Relaxed surfaces of La3AgSn3 (C2/m)

Miller indices refer to the conventional cell with roughly a = 11.7 Å, b = 4.7 Å, c = 15.4 Å, beta = 110.0°. A slab's termination, or an adsorbate's site, needn't be the most stable one. Unless it was free, the lattice is the bulk crystal's, which may come from another functional.

A (20-1) slab (4 Ag, 12 La and 12 Sn atoms), relaxed in PBEsol:
28
Lattice="4.7402 0 0 2.3701 14.4498 0 0 0 25.1131" pbc="T T F"
Sn 4.74 6.687 8.11
La 2.37 8.827 8.078
La 2.37 13.349 8.104
La 4.74 3.427 8.205
Sn 2.37 1.131 8.535
Sn 4.74 11.109 8.654
Ag 2.37 5.663 9.099
Ag 4.74 8.768 10.234
Sn 2.37 3.293 10.605
Sn 4.74 13.35 10.628
La 4.74 1.06 11.226
La 2.37 11.169 11.199
La 4.74 5.467 11.388
Sn 2.37 7.901 11.358
La 4.74 8.723 13.725
Sn 2.37 6.288 13.755
La 2.37 3.02 13.915
La 4.74 13.13 13.888
Sn 4.74 0.84 14.485
Sn 2.37 10.896 14.508
Ag 4.74 5.422 14.879
Ag 2.37 8.526 16.014
Sn 4.74 3.081 16.459
Sn 2.37 13.058 16.578
La 4.74 10.763 16.908
La 2.37 0.84 17.009
La 2.37 5.362 17.035
Sn 4.74 7.502 17.004
